Relaxed structures: I222 Ag2BaSnSe4(010) on R-3m KHoS2(0001)

1 cell of Ag2BaSnSe4(010) on 4 of KHoS2(0001), with [100] along [1-100]; the film is strained by −3.0% and −4.2% in the plane and +4.5% along its normal. The learned potential PET-MAD placed the film on the substrate, for up to three pairs of terminations. DFT then relaxed up to 6 Å on each side of the interface, with the rest of the substrate held and the rest of the film rigid, and the same atoms of each slab alone.

The interface (12 Ag, 6 Ba, 12 Ho, 12 K, 24 S, 24 Se and 6 Sn atoms), relaxed in r2SCAN+rVV10:
96
Lattice="-5.9993 -3.4637 0 3.9996 -6.9274 0 0 0 60.48" pbc="T T F"
K -0.024 -6.943 7.197
K -2.024 -3.479 7.197
S 1.994 -8.084 9.047
S -0.006 -4.621 9.047
S -1.997 -8.079 9.082
S -3.997 -4.615 9.082
Ho 2.013 -5.767 10.536
Ho 0.013 -2.304 10.536
Ho -0.021 -9.248 10.578
Ho -2.02 -5.784 10.578
S 0.014 -6.918 12.056
S 3.984 -6.935 12.058
S -1.986 -3.454 12.056
S 1.985 -3.471 12.058
K -2 -8.082 14.192
K -4 -4.618 14.192
K 0 -4.618 14.192
K -2 -1.155 14.192
S -2 -5.773 16.353
S 2 -5.773 16.353
S -4 -2.309 16.353
S 0 -2.309 16.353
Ho 0 -6.927 17.828
Ho -2 -3.464 17.828
Ho 2 -3.464 17.828
Ho 0 0 17.828
S -2 -8.082 19.303
S -4 -4.618 19.303
S 0 -4.618 19.303
S -2 -1.155 19.303
K -2 -5.773 21.464
K 2 -5.773 21.464
K -4 -2.309 21.464
K 0 -2.309 21.464
S -3.983 -6.915 23.619
S -0.006 -6.932 23.617
S -5.977 -3.456 23.618
S -2.003 -3.468 23.617
Ho -2.011 -8.086 25.125
Ho -4.009 -4.626 25.125
Ho 0.024 -4.607 25.091
Ho -1.974 -1.14 25.085
S 2.011 -5.773 26.533
S -1.991 -5.762 26.578
S -3.98 -2.304 26.57
S 0 -2.31 26.567
K 0.045 -6.885 28.464
K -1.99 -3.453 28.488
Se -1.1 -9.307 30.419
Se 0.953 -4.324 30.445
Sn 2.933 -5.092 31.86
Ag 0.454 -8.213 32.085
Ag -0.599 -5.435 32.095
Ba 0.934 -1.618 32.298
Se 2.252 -7.034 33.424
Se -2.396 -6.614 33.429
Se -0.064 -3.875 34.526
Se -4.058 -2.831 34.524
Ba -0.063 -6.817 36.017
Sn -2.06 -3.352 36.019
Ag -4.312 -6.366 36.062
Ag 0.193 -0.338 36.064
Se -2.59 -5.294 37.564
Se -1.533 -1.407 37.562
Se -1.101 -9.053 38.408
Se 0.981 -4.58 38.406
Sn -3.06 -8.548 39.933
Ag 0.671 -8.076 39.945
Ag -0.794 -5.551 39.944
Ba -5.062 -5.084 39.934
Se 2.409 -7.026 41.47
Se -2.533 -6.603 41.468
Se -0.101 -3.858 42.314
Se -4.019 -2.848 42.312
Ba -0.063 -6.816 43.84
Sn -2.06 -3.352 43.84
Ag -4.329 -6.344 43.851
Ag -5.793 -3.819 43.85
Se -2.59 -5.294 45.377
Se -1.533 -1.407 45.374
Se -1.101 -9.053 46.22
Se 0.981 -4.58 46.218
Sn -3.06 -8.548 47.746
Ba -5.062 -5.084 47.746
Ag 0.671 -8.076 47.757
Ag -0.794 -5.551 47.756
Se 2.414 -7.047 49.255
Se -2.537 -6.583 49.252
Se -0.073 -3.788 50.254
Se -4.043 -2.918 50.253
Ba -0.063 -6.819 51.514
Ag -4.2 -6.261 51.646
Ag 0.083 -0.431 51.651
Sn -2.056 -3.35 51.832
Se -2.462 -5.4 53.251
Se -1.654 -1.3 53.252

The strained slab of I222 Ag2BaSnSe4(010) alone (12 Ag, 6 Ba, 24 Se and 6 Sn atoms), relaxed in r2SCAN+rVV10:
48
Lattice="-5.9993 -3.4637 0 3.9996 -6.9274 0 0 0 35.84" pbc="T T F"
Se -1.075 -9.223 6.532
Se 0.977 -4.399 6.532
Sn -3.048 -8.543 7.946
Ag 0.515 -8.154 8.163
Ag -0.612 -5.464 8.167
Ba -5.047 -5.079 8.292
Se 2.316 -7.014 9.521
Se -2.413 -6.609 9.522
Se -0.077 -3.852 10.576
Se -4.019 -2.842 10.575
Ba -0.049 -6.811 12.049
Ag -4.267 -6.347 12.046
Ag 0.172 -0.346 12.046
Sn -2.048 -3.347 12.08
Se -2.577 -5.29 13.6
Se -1.52 -1.403 13.597
Se -1.088 -9.049 14.443
Se 0.994 -4.576 14.442
Sn -3.047 -8.544 15.969
Ag 0.684 -8.072 15.98
Ag -0.781 -5.547 15.979
Ba -5.049 -5.08 15.969
Se 2.423 -7.022 17.506
Se -2.52 -6.598 17.503
Se -0.088 -3.854 18.349
Se -4.006 -2.844 18.348
Ba -0.05 -6.812 19.875
Ag -4.316 -6.34 19.886
Ag -5.78 -3.815 19.885
Sn -2.047 -3.348 19.875
Se -2.577 -5.29 21.412
Se -1.52 -1.403 21.41
Se -1.088 -9.049 22.256
Se 0.994 -4.576 22.254
Sn -3.047 -8.544 23.781
Ag 0.684 -8.072 23.792
Ag -0.781 -5.547 23.791
Ba -5.049 -5.08 23.781
Se 2.427 -7.043 25.29
Se -2.524 -6.579 25.287
Se -0.059 -3.784 26.289
Se -4.03 -2.914 26.289
Ba -0.05 -6.814 27.549
Ag -4.187 -6.257 27.682
Ag 0.096 -0.427 27.686
Sn -2.043 -3.346 27.867
Se -2.449 -5.395 29.286
Se -1.641 -1.296 29.288
